Relaxed crystal structures

Lu2Sc7N9 (R-3), relaxed in HSE06:
{"group": "R-3", "cell": {"a": 5.575, "c": 23.641}, "sites": [["Sc", "3a", 0, 0, 0], ["Lu", "6c", 0, 0, 0.3333], ["Sc", "18f", 0.3314, -0.0003, 0.1122], ["N", "18f", 0.3268, 0.3269, 0.0576], ["N", "6c", 0, 0, 0.1668], ["N", "3b", 0, 0, 0.5]]}

Lu2Sc6AlN9 (R-3), relaxed in HSE06:
{"group": "R-3", "cell": {"a": 5.53, "c": 23.452}, "sites": [["Al", "3a", 0, 0, 0], ["Lu", "6c", 0, 0, 0.3333], ["Sc", "18f", 0.3296, -0.0005, 0.1115], ["N", "18f", 0.3181, 0.3182, 0.0562], ["N", "6c", 0, 0, 0.167], ["N", "3b", 0, 0, 0.5]]}

Lu2Sc6CrN9 (R-3), relaxed in HSE06:
{"group": "R-3", "cell": {"a": 5.53, "c": 23.485}, "sites": [["Cr", "3a", 0, 0, 0], ["Lu", "6c", 0, 0, 0.3332], ["Sc", "18f", 0.3291, -0.0008, 0.1116], ["N", "18f", 0.3211, 0.3211, 0.0567], ["N", "6c", 0, 0, 0.1665], ["N", "3b", 0, 0, 0.5]]}

Lu2ScCr6N9 (R-3), relaxed in HSE06:
{"group": "R-3", "cell": {"a": 5.356, "c": 21.801}, "sites": [["Sc", "3a", 0, 0, 0], ["Lu", "6c", 0, 0, 0.3333], ["Cr", "18f", 0.3316, -0.0004, 0.1154], ["N", "18f", 0.3259, 0.326, 0.0628], ["N", "6c", 0, 0, 0.1666], ["N", "3b", 0, 0, 0.5]]}

Lu2Cr7N9 (R-3), relaxed in HSE06:
{"group": "R-3", "cell": {"a": 5.299, "c": 21.776}, "sites": [["Cr", "3a", 0, 0, 0], ["Lu", "6c", 0, 0, 0.3332], ["Cr", "18f", 0.3289, -0.0011, 0.1149], ["N", "18f", 0.3168, 0.317, 0.0617], ["N", "6c", 0, 0, 0.1661], ["N", "3b", 0, 0, 0.5]]}

Lu2Cr6MoN9 (R-3), relaxed in HSE06:
{"group": "R-3", "cell": {"a": 5.318, "c": 21.88}, "sites": [["Mo", "3a", 0, 0, 0], ["Lu", "6c", 0, 0, 0.3332], ["Cr", "18f", 0.3295, -0.0011, 0.1147], ["N", "18f", 0.325, 0.3253, 0.0633], ["N", "6c", 0, 0, 0.1657], ["N", "3b", 0, 0, 0.5]]}

LuAl3C3 (R-3), relaxed in HSE06:
{"group": "R-3", "cell": {"a": 5.919, "c": 17.689}, "sites": [["Lu", "6c", 0, 0, 0.3307], ["C", "18f", 0.355, 0.006, 0.0932], ["Al", "18f", 0.3052, 0.3144, 0.1181]]}

Lu2AlCr6N9 (R-3), relaxed in HSE06:
{"group": "R-3", "cell": {"a": 5.295, "c": 21.741}, "sites": [["Al", "3a", 0, 0, 0], ["Lu", "6c", 0, 0, 0.3332], ["Cr", "18f", 0.3295, -0.0009, 0.115], ["N", "18f", 0.3122, 0.3122, 0.0609], ["N", "6c", 0, 0, 0.1663], ["N", "3b", 0, 0, 0.5]]}

Lu2Cr7N9 (P-3m1), relaxed in HSE06:
{"group": "P-3m1", "cell": {"a": 3.068, "c": 21.592}, "sites": [["Cr", "1a", 0, 0, 0], ["N", "2d", "1/3", "2/3", 0.9475], ["Cr", "2d", "1/3", "2/3", 0.105], ["N", "2c", 0, 0, 0.158], ["Lu", "2d", "1/3", "2/3", 0.7764], ["N", "2d", "1/3", "2/3", 0.2893], ["Cr", "2c", 0, 0, 0.3423], ["N", "2d", "1/3", "2/3", 0.6053], ["Cr", "2d", "1/3", "2/3", 0.4471], ["N", "1b", 0, 0, 0.5]]}

Lu2Cr7N9 (C2/m), relaxed in HSE06:
{"group": "C2/m", "cell": {"a": 13.2, "b": 3.025, "c": 9.103, "beta": 103.13}, "sites": [["Cr", "2a", 0, 0, 0], ["Lu", "4i", 0.6679, 0, 0.2231], ["Cr", "4i", 0.6633, 0, 0.8863], ["Cr", "4i", -0.0018, 0, 0.3365], ["Cr", "4i", 0.3361, 0, 0.4447], ["N", "4i", 0.1647, 0, 0.0393], ["N", "4i", 0.1665, 0, 0.405], ["N", "4i", 0.1571, 0, 0.7175], ["N", "4i", 0.4929, 0, 0.1644], ["N", "2d", 0, 0.5, 0.5]]}
